Relaxed structures from a DFT study of a free-standing 4.99 nm thick (110) film of CoAl (Pm-3m); 25 atomic layers

They can include metastable forms, forms that only their symmetry keeps from distorting, and reference structures, such as a clean host or a free molecule. Many lattices were held, and may come from another functional.

A film (25 Al and 25 Co atoms), relaxed in PBEsol:
50
Lattice="2.8232 0 0 0 3.9926 0 0 0 62.9" pbc="T T F"
Al 1.412 1.996 7.387
Co 0 0 7.584
Al 1.412 0 9.487
Co 0 1.996 9.509
Co 0 0 11.501
Al 1.412 1.996 11.478
Al 1.412 0 13.48
Co 0 1.996 13.49
Co 0 0 15.482
Al 1.412 1.996 15.479
Al 1.412 0 17.476
Co 0 1.996 17.476
Co 0 0 19.472
Al 1.412 1.996 19.472
Al 1.412 0 21.469
Co 0 1.996 21.469
Co 0 0 23.465
Al 1.412 1.996 23.465
Al 1.412 0 25.461
Co 0 1.996 25.461
Co 0 0 27.458
Al 1.412 1.996 27.457
Al 1.412 0 29.454
Co 0 1.996 29.454
Co 0 0 31.45
Al 1.412 1.996 31.45
Al 1.412 0 33.446
Co 0 1.996 33.446
Co 0 0 35.442
Al 1.412 1.996 35.443
Al 1.412 0 37.439
Co 0 1.996 37.439
Co 0 0 39.435
Al 1.412 1.996 39.435
Al 1.412 0 41.431
Co 0 1.996 41.431
Co 0 0 43.428
Al 1.412 1.996 43.428
Al 1.412 0 45.424
Co 0 1.996 45.424
Co 0 0 47.418
Al 1.412 1.996 47.421
Al 1.412 0 49.42
Co 0 1.996 49.41
Co 0 0 51.399
Al 1.412 1.996 51.422
Al 1.412 0 53.413
Co 0 1.996 53.391
Co 0 0 55.316
Al 1.412 1.996 55.513
